Relaxed structures from a DFT study of an adlayer of Cp on Si-terminated NbSi2(10-12)

They can include metastable forms and reference structures, such as a clean host or a free molecule. Learned potentials proposed many of the starting structures, and made any amorphous part.

A slab (C45H45Nb27Si60), relaxed in rev-vdW-DF2 with the first 45 atoms held:
177
Lattice="14.3393 0 0 -4.658 10.7008 0 0 0 25" pbc="T T F"
Si 10.837 1.617 6
Si 6.56 2.243 6.037
Si -0.275 5.184 6
Si 9.787 5.81 6.037
Si 2.952 8.751 6
Si -1.325 9.377 6.037
Si 13.782 0.504 6.487
Si 2.67 4.071 6.487
Si 5.897 7.638 6.487
Nb 8.364 0.541 6.881
Si 4.105 1.081 6.863
Nb 11.592 4.108 6.881
Si 7.332 4.648 6.863
Nb 0.479 7.674 6.881
Si 10.559 8.215 6.863
Nb 0.284 2.986 7.313
Nb 3.511 6.553 7.313
Nb 6.738 10.12 7.313
Nb 1.702 0.082 7.744
Nb 4.929 3.648 7.744
Nb 8.156 7.215 7.744
Si 9.119 3.031 7.763
Si -1.993 6.598 7.763
Si 1.234 10.165 7.763
Si 12.238 1.901 8.138
Si 1.126 5.468 8.138
Si 4.353 9.035 8.138
Si 6.803 2.023 8.588
Si 2.526 2.649 8.626
Si 10.03 5.59 8.588
Si 5.753 6.216 8.626
Si -1.082 9.157 8.588
Si 8.981 9.783 8.626
Si 9.748 0.911 9.076
Si -1.364 4.478 9.076
Si 1.863 8.045 9.076
Nb 4.331 0.947 9.47
Si 0.071 1.487 9.451
Nb 7.558 4.514 9.47
Si 3.298 5.054 9.451
Nb 10.785 8.081 9.47
Si 6.525 8.621 9.451
Nb 10.589 3.393 9.901
Nb -0.523 6.96 9.901
Nb 2.704 10.526 9.901
Nb 12.015 0.511 10.301
Si 5.049 3.427 10.338
Nb 0.884 4.033 10.319
Si 8.332 6.992 10.313
Si -2.79 10.605 10.325
Nb 4.128 7.631 10.352
Si 8.242 2.297 10.701
Si 11.408 5.848 10.683
Si 0.34 9.418 10.685
Si 4.97 10.249 11.138
Si 2.817 2.436 11.15
Si 12.818 3.046 11.177
Si 5.939 6.034 11.216
Si 1.762 6.603 11.208
Si 9.224 9.608 11.229
Si 5.722 1.349 11.691
Si -2.166 8.535 11.691
Si 8.863 4.88 11.836
Nb 6.847 8.649 11.911
Nb 3.472 4.824 12.049
Nb 0.337 1.403 12.072
Si -0.74 5.42 12.079
Si 2.537 8.94 12.129
Si 10.392 1.978 12.262
Nb 3.316 0.183 12.45
Nb 6.543 3.796 12.403
Nb 9.767 7.333 12.438
Nb 8.014 0.79 12.804
Nb 0.159 7.952 12.795
Si 12.215 0.443 12.899
Si 0.981 3.907 12.938
Nb 11.185 4.492 12.871
Si 4.634 7.977 12.993
Si 7.309 6.472 13.151
Si -3.745 9.787 13.299
Si -2.133 6.869 13.373
Si 1.04 10.284 13.477
Si 2.582 2.289 13.677
Si 12.995 2.792 13.817
Si 8.738 3.109 13.801
C 4.721 4.384 13.921
Si 1.785 6.056 13.94
Si 5.478 10.113 13.86
H 4.375 3.42 14.304
C 3.798 5.589 14.338
C 6.055 4.69 14.444
C 4.737 6.783 14.497
H 3.359 0.295 14.699
C 6.165 6.18 14.662
H 7.835 0.673 14.755
C 6.772 0.177 14.953
H 8.549 5.657 15.033
C 9.606 5.881 14.969
C 10.144 7.17 14.986
H 8.023 8.863 14.967
H 0.77 0.499 15.15
C 10.634 4.892 15.143
C 11.864 5.596 15.129
C -2.734 7.06 15.166
H 9.58 8.055 15.229
C -3.413 10.206 15.236
H 2.301 3.913 15.35
H 6.394 4.07 15.276
H 3.471 5.277 15.337
C -1.938 10.336 15.317
H 5.522 2.006 15.363
H -1.508 5.201 15.413
H 4.473 7.362 15.399
H -0.413 7.545 15.531
H 11.521 2.362 15.563
C 2.598 2.887 15.617
H 10.487 3.937 15.631
H 6.598 6.449 15.629
H 3.003 8.885 15.604
H 13.073 0.204 15.708
H 7.465 2.547 15.708
H 0.478 4.97 15.734
C 6.092 9.737 15.721
C 6.013 1.137 15.783
C 12.616 2.42 15.774
C 8.463 3.028 15.807
C 1.113 5.873 15.847
C 7.291 8.873 15.772
H 11.105 0.073 15.912
H -2.219 7.681 15.893
C 2.455 9.778 15.892
H 9.578 1.079 16.019
H 0.489 2.23 16.07
C 0.276 7.05 16.212
C 12.967 1.085 16.325
C 1.499 2.338 16.437
H 4.695 3.437 16.392
C 9.322 2.023 16.478
C -3.776 9.601 16.536
C -1.499 9.848 16.512
C 3.738 2.958 16.578
H 7.662 4.955 16.783
H -0.468 9.864 16.846
C 8.296 4.074 16.862
C 7.282 8.136 16.918
H 9.549 9.402 16.867
C 12.737 3.308 16.983
H -1.841 4.362 17.042
C 5.351 9.369 16.961
C 6.003 0.695 17.074
C 1.961 5.677 17.058
C 2.033 10.132 17.139
H 2.665 4.865 17.217
H 8.049 7.426 17.234
C -2.644 9.42 17.279
H 4.458 9.875 17.306
C 0.554 7.431 17.487
C 13.146 1.161 17.672
C 1.937 2.092 17.7
C 6.072 8.444 17.656
C 9.599 2.414 17.754
C 3.321 2.495 17.789
H 5.511 1.18 17.912
C 8.956 3.688 17.992
C 1.604 6.582 18.009
H 0.09 8.249 18.032
H 2.17 9.544 18.045
C 13.004 2.54 18.073
H 13.393 0.33 18.332
H -2.606 9.029 18.297
H 1.339 1.705 18.522
H 10.188 1.855 18.479
H 5.806 8.028 18.628
H 3.912 2.491 18.705
H 8.976 4.236 18.934
H 2.015 6.637 19.017
H -1.249 2.913 19.094

A slab (C45H45Nb27Si60), relaxed in rev-vdW-DF2 with the first 45 atoms held:
177
Lattice="14.3393 0 0 -4.658 10.7008 0 0 0 25" pbc="T T F"
Si 10.837 1.617 6
Si 6.56 2.243 6.037
Si -0.275 5.184 6
Si 9.787 5.81 6.037
Si 2.952 8.751 6
Si -1.325 9.377 6.037
Si 13.782 0.504 6.487
Si 2.67 4.071 6.487
Si 5.897 7.638 6.487
Nb 8.364 0.541 6.881
Si 4.105 1.081 6.863
Nb 11.592 4.108 6.881
Si 7.332 4.648 6.863
Nb 0.479 7.674 6.881
Si 10.559 8.215 6.863
Nb 0.284 2.986 7.313
Nb 3.511 6.553 7.313
Nb 6.738 10.12 7.313
Nb 1.702 0.082 7.744
Nb 4.929 3.648 7.744
Nb 8.156 7.215 7.744
Si 9.119 3.031 7.763
Si -1.993 6.598 7.763
Si 1.234 10.165 7.763
Si 12.238 1.901 8.138
Si 1.126 5.468 8.138
Si 4.353 9.035 8.138
Si 6.803 2.023 8.588
Si 2.526 2.649 8.626
Si 10.03 5.59 8.588
Si 5.753 6.216 8.626
Si -1.082 9.157 8.588
Si 8.981 9.783 8.626
Si 9.748 0.911 9.076
Si -1.364 4.478 9.076
Si 1.863 8.045 9.076
Nb 4.331 0.947 9.47
Si 0.071 1.487 9.451
Nb 7.558 4.514 9.47
Si 3.298 5.054 9.451
Nb 10.785 8.081 9.47
Si 6.525 8.621 9.451
Nb 10.589 3.393 9.901
Nb -0.523 6.96 9.901
Nb 2.704 10.526 9.901
Nb 12.002 0.492 10.293
Si 5.088 3.447 10.311
Nb 0.894 4.064 10.287
Si 8.309 7.024 10.302
Nb 4.126 7.631 10.299
Si -2.789 10.583 10.315
Si 8.218 2.282 10.68
Si 11.463 5.851 10.684
Si 0.335 9.428 10.714
Si 12.841 3.067 11.154
Si 1.724 6.646 11.168
Si 4.941 10.191 11.173
Si 2.695 2.446 11.294
Si 5.934 6.024 11.326
Si 9.148 9.585 11.292
Si 8.963 4.904 11.733
Si 5.694 1.333 11.792
Si -2.144 8.473 11.768
Nb 0.304 1.386 11.991
Nb 3.535 4.972 11.987
Nb 6.759 8.534 12.005
Si 10.464 1.837 12.14
Si -0.65 5.419 12.174
Si 2.581 8.99 12.23
Nb 9.823 7.328 12.326
Nb 3.325 0.195 12.393
Nb 6.58 3.767 12.353
Nb 7.995 0.86 12.802
Nb 11.234 4.397 12.809
Nb 0.125 7.97 12.837
Si 12.228 0.308 12.904
Si 1.085 3.861 12.883
Si 4.367 7.45 12.919
Si 4.143 2.766 13.209
Si 7.525 6.297 13.195
Si -3.751 9.817 13.245
Si 8.968 3.153 13.418
Si -2.155 6.718 13.478
Si 1.051 10.308 13.546
Si 12.99 2.605 13.712
Si 1.906 6.138 13.751
Si 5.12 9.862 13.829
H 2.304 2.948 14.674
H 2.314 0.383 14.866
H 6.392 2.706 14.855
H 5.109 5.106 14.942
H 7.732 9.216 14.883
C 3.251 2.435 14.961
C 7.118 6.119 15.079
C 9.942 9.767 15.127
H 0.12 0.17 15.21
C 9.609 3.691 15.157
H 6.719 7.163 15.181
C -1.562 7.31 15.234
C 6.078 0.478 15.274
H -0.858 9.479 15.325
H 4.965 0.624 15.357
C 2.932 1.075 15.436
H 8.6 4.144 15.361
H 10.587 5.739 15.372
H -2.621 7.66 15.441
C 6.645 1.846 15.469
C 6.013 5.235 15.531
H 2.07 8.348 15.487
C 8.624 9.167 15.499
C 13.172 2.5 15.637
C 10.517 4.725 15.741
H 0.714 6.067 15.71
C 1.833 6.139 15.709
H 4.683 7.194 15.683
H 12.319 3.184 15.832
C -0.816 8.496 15.773
C 4.941 9.44 15.789
H 3.846 9.656 15.768
H 9.276 1.608 15.884
H 0.445 4.049 15.898
C 9.727 2.564 16.094
C 3.874 3.078 16.12
H 4.147 4.117 16.136
H -1.578 5.235 16.138
C 8.096 6.043 16.183
H 9.036 6.565 16.189
C 2.16 7.504 16.16
C 5.09 8.033 16.235
H 12.106 0.604 16.3
C 0.007 3.135 16.272
C -1.325 6.275 16.265
C -3.553 9.43 16.298
H -2.532 9.726 16.422
C 12.917 1.302 16.469
C 1.748 10.494 16.533
C 3.336 0.962 16.745
C 7.15 1.928 16.745
C 6.271 4.835 16.811
C 8.698 8.68 16.766
H 1.448 9.492 16.77
C 2.231 5.299 16.874
H 10.184 0.577 17.036
H 2.07 4.236 16.956
C 10.881 4.297 16.998
C 5.474 10.207 16.957
C -0.459 8.213 17.068
C 3.925 2.201 17.162
H 7.527 2.823 17.221
C 10.425 2.957 17.2
C 7.565 5.329 17.213
H 7.874 8.257 17.325
C 10.046 8.806 17.252
H 3.234 0.102 17.402
C 7.026 0.662 17.387
C 0.339 2.435 17.394
C -0.744 6.844 17.362
C 2.598 7.483 17.447
C -0.554 1.3 17.52
H 5.622 4.251 17.456
C 5.576 7.99 17.505
H 11.423 4.885 17.737
H -0.051 8.919 17.788
C 2.633 6.11 17.891
H 2.91 8.343 18.038
C 5.808 9.346 17.952
H 10.644 2.354 18.081
H 1.137 2.679 18.095
H 5.698 7.093 18.108
H 4.318 2.396 18.161
H 8.036 5.159 18.182
H 10.404 8.5 18.236
H 13.808 0.572 18.329
H -0.478 6.326 18.283
H 7.346 0.435 18.404
H 2.912 5.777 18.893
H 6.2 9.631 18.93
